Relaxed surfaces of KNbO3 (R3m)

Miller indices refer to the conventional cell with roughly a = 5.7 Å, c = 7.0 Å. A slab's termination, or an adsorbate's site, needn't be the most stable one. Unless it was free, the lattice is the bulk crystal's, which may come from another functional.

A (10-11) slab (4 K, 4 Nb and 12 O atoms), relaxed in r2SCAN with the first 10 atoms held:
20
Lattice="4.022 0 0 -0.0108 4.0219 0 0 0 29.6989" pbc="T T F"
K 3.955 0.067 11.802
O 1.876 2.14 11.878
Nb 1.983 2.033 13.763
O 1.876 0.148 13.875
O 3.868 2.145 13.875
K 3.944 0.077 15.824
O 1.865 2.151 15.899
Nb 1.973 2.044 17.785
O 1.865 0.158 17.897
O 3.858 2.156 17.897
K 3.953 0.068 7.668
O 1.899 2.117 7.792
Nb 1.957 2.059 9.601
O 1.888 0.123 9.792
O 3.893 2.133 9.792
K 3.921 0.101 19.886
O 1.862 2.154 20.029
Nb 1.923 2.094 21.842
O 1.809 0.213 22.099
O 3.803 2.212 22.099

A (11-20) slab (6 K, 6 Nb and 18 O atoms), relaxed in r2SCAN:
30
Lattice="4.022 0 0 0.0217 5.6955 0 0 0 32.6197" pbc="T T F"
O 2.118 4.228 7.946
K 0.093 0.099 8.814
O 0.109 2.781 9.253
Nb 2.142 3.14 9.338
O 2.115 1.299 10.456
O 2.137 4.279 10.769
Nb 2.002 0.28 12.026
O 0.12 0.109 12.064
K 0.08 3.042 12.105
O 2.124 1.597 13.377
O 2.132 4.422 13.527
K 0.05 0.22 14.874
O 0.134 2.964 14.896
Nb 2.03 3.142 14.898
O 2.124 1.51 16.283
O 2.135 4.358 16.337
O 0.123 0.116 17.724
Nb 2.019 0.295 17.722
K 0.061 3.068 17.746
O 2.122 1.575 19.092
O 2.135 4.444 19.243
K 0.069 0.194 20.515
O 0.13 2.956 20.556
Nb 2.013 3.128 20.594
O 2.127 1.431 21.851
O 2.125 4.146 22.164
Nb 2.131 0.292 23.281
O 0.119 5.629 23.367
K 0.104 2.947 23.806
O 2.107 1.38 24.674

A (10-10) slab (7 K, 7 Nb and 21 O atoms), relaxed in r2SCAN with the first 13 atoms held:
35
Lattice="5.6802 0 0 0 6.985 0 0 0 27.0382" pbc="T T F"
K 2.84 0.097 11.885
O 0 0.212 11.896
Nb 2.84 3.503 11.885
O 1.43 2.541 12.699
O 4.251 2.541 12.699
Nb 0 1.174 13.525
K 0 4.753 13.525
O 2.84 4.869 13.535
O 1.411 0.212 14.339
O 4.27 0.212 14.339
K 2.84 2.425 15.164
O 0 2.541 15.175
Nb 2.84 5.831 15.164
O 2.839 1.849 7.294
K 2.839 4.467 8.053
O 5.679 4.518 8.694
Nb 2.842 1.048 8.857
O 4.332 0 9.221
O 1.357 6.979 9.226
Nb 0 5.619 10.082
K 0.002 2.309 10.236
O 2.841 2.43 10.183
O 1.443 4.765 11.048
O 4.232 4.768 11.045
O 1.454 4.823 15.957
O 4.23 4.823 15.954
K -0.001 0.169 16.772
O 2.841 0.096 16.885
Nb 0 3.73 16.89
O 1.369 2.531 17.789
O 4.323 2.522 17.796
Nb 2.842 1.441 18.184
O 5.678 4.939 18.221
K 2.839 5.026 18.933
O 2.836 0.639 19.746
